Relaxed surfaces of GaO (Imm2)

Miller indices refer to the conventional cell with roughly a = 3.1 Å, b = 8.1 Å, c = 5.0 Å. A slab's termination, or an adsorbate's site, needn't be the most stable one. Unless it was free, the lattice is the bulk crystal's, which may come from another functional.

A (110) slab (10 Ga and 10 O atoms), relaxed in r2SCAN:
20
Lattice="4.8701 0 0 -2.435 4.3561 0 0 0 26.9183" pbc="T T F"
O 1.6 1.725 7.018
Ga 0.055 0.992 7.491
Ga 2.29 3.019 8.054
O -0.824 2.391 8.425
O 1.605 2.994 9.848
Ga -0.1 2.234 10.17
Ga 2.332 4.302 10.99
O -0.829 3.54 11.308
O 1.607 4.092 12.729
Ga -0.096 3.319 13.04
Ga -0.096 1.044 13.879
O 1.607 0.271 14.189
O 4.041 0.823 15.61
Ga 2.332 0.06 15.928
Ga -0.1 2.129 16.749
O 1.605 1.369 17.07
O -0.824 1.971 18.494
Ga 2.29 1.343 18.865
Ga 0.055 3.371 19.427
O 1.6 2.638 19.901

A (001) slab (24 Ga and 24 O atoms), relaxed in r2SCAN with the first 20 atoms held:
48
Lattice="6.1653 0 0 0 8.1487 0 0 0 28.5502" pbc="T T F"
Ga 0 1.213 11.84
Ga 3.083 1.213 11.84
Ga 0 6.936 11.84
Ga 3.083 6.936 11.84
O 0 2.043 13.547
O 3.083 2.043 13.547
O 0 6.106 13.547
O 3.083 6.106 13.547
Ga 1.541 2.861 14.275
Ga 4.624 2.861 14.275
Ga 1.541 5.287 14.275
Ga 4.624 5.287 14.275
O 1.541 2.032 15.982
O 4.624 2.032 15.982
O 1.541 6.117 15.982
O 4.624 6.117 15.982
Ga 0 1.213 16.71
Ga 3.083 1.213 16.71
Ga 0 6.936 16.71
Ga 3.083 6.936 16.71
Ga 0 0 7.826
Ga 3.083 0 7.826
O 0 1.825 8.774
O 3.083 1.824 8.774
O 0 6.324 8.774
O 3.083 6.324 8.774
Ga 1.541 2.787 9.37
Ga 4.624 2.787 9.37
Ga 1.541 5.361 9.37
Ga 4.624 5.361 9.37
O 1.541 2.066 11.15
O 4.624 2.066 11.15
O 1.541 6.083 11.15
O 4.624 6.083 11.15
O 0 2.17 18.376
O 3.083 2.169 18.377
O 0 5.98 18.377
O 3.083 5.979 18.376
Ga 1.541 2.778 19.304
Ga 4.624 2.778 19.304
Ga 1.541 5.37 19.304
Ga 4.624 5.37 19.304
Ga 0 0 20.419
Ga 3.083 0 20.419
O 1.541 1.233 20.481
O 4.624 1.233 20.481
O 1.542 6.915 20.481
O 4.624 6.915 20.481

A (121) slab (28 Ga and 28 O atoms), relaxed in r2SCAN with the first 26 atoms held:
56
Lattice="4.9905 0 0 2.1421 11.1699 0 0 0 29.3019" pbc="T T F"
Ga 2.533 5.399 11.359
Ga 6.099 10.984 11.359
Ga 1.899 2.263 12.247
Ga 5.465 7.848 12.247
O 3.409 1.16 12.569
O 2.688 3.95 12.575
O 1.985 6.745 12.569
O 6.255 9.535 12.575
Ga 4.909 1.758 13.554
Ga 3.485 7.343 13.554
Ga 2.851 4.207 14.441
Ga 6.418 9.792 14.441
O 0.074 0.309 14.77
O 4.361 3.104 14.764
O 3.64 5.894 14.77
O 2.937 8.689 14.764
Ga 0.87 3.702 15.748
Ga 4.437 9.287 15.748
Ga 0.237 0.567 16.636
Ga 3.803 6.152 16.636
O 1.026 2.254 16.964
O 5.313 5.048 16.958
O 4.592 7.839 16.964
O 3.889 10.633 16.958
Ga 3.247 0.062 17.943
Ga 1.822 5.647 17.943
Ga 4.729 1.196 6.965
O 0.689 0.01 8.22
Ga 3.473 3.96 8.189
Ga 2.101 9.436 8.203
O 4.842 2.688 8.285
O 4.539 5.387 8.276
O 3.476 8.35 8.359
Ga 4.963 8.963 9.146
Ga 1.306 3.473 9.153
Ga 4.502 5.917 10.025
Ga 0.954 0.341 10.058
O 1.712 2.035 10.379
O 5.307 7.585 10.404
O 4.604 10.402 10.373
O 0.984 4.762 10.5
Ga 1.264 2.485 18.839
Ga 4.672 8.045 18.828
O 5.474 9.74 19.123
O 2.74 1.329 19.241
O 2.042 4.182 19.166
O 6.194 6.964 19.16
Ga 4.31 1.976 20.195
Ga 2.678 7.531 20.217
Ga 2.845 4.515 20.812
Ga 5.591 10.131 20.922
O 4.701 0.342 21.186
O 3.546 3.045 21.447
O 2.917 6.149 21.383
O 2.023 8.955 21.374
Ga 3.259 10.349 21.448

A (132) slab (14 Ga and 14 O atoms), relaxed in r2SCAN with the first 12 atoms held:
28
Lattice="4.9905 0 0 -0.4721 7.8425 0 0 0 24.1021" pbc="T T F"
O 1.736 1.824 10.106
Ga 2.533 5.355 10.096
Ga 0.947 0.112 10.263
O 1.985 6.986 10.881
O 2.688 4.304 11.668
Ga 3.485 7.835 11.659
Ga 1.899 2.593 11.825
O 3.409 1.624 12.444
Ga -0.082 2.474 13.221
O 3.64 6.785 13.231
Ga 2.851 5.074 13.388
O 4.361 4.105 14.006
Ga 0.323 0.221 6.8
O 4.383 4.676 7.073
Ga 3.548 3.144 7.436
O -0.044 1.987 7.815
Ga 1.422 2.862 8.528
O 0.273 7.212 8.558
Ga 4.524 5.492 8.7
O 1.011 4.486 9.405
Ga 0.902 4.879 14.805
O 0.06 1.419 14.851
Ga 3.895 7.506 14.935
O 0.376 6.55 15.555
Ga 1.833 7.498 16.19
Ga 0.889 2.213 16.318
O 1.079 3.924 16.373
O 1.643 0.931 17.258
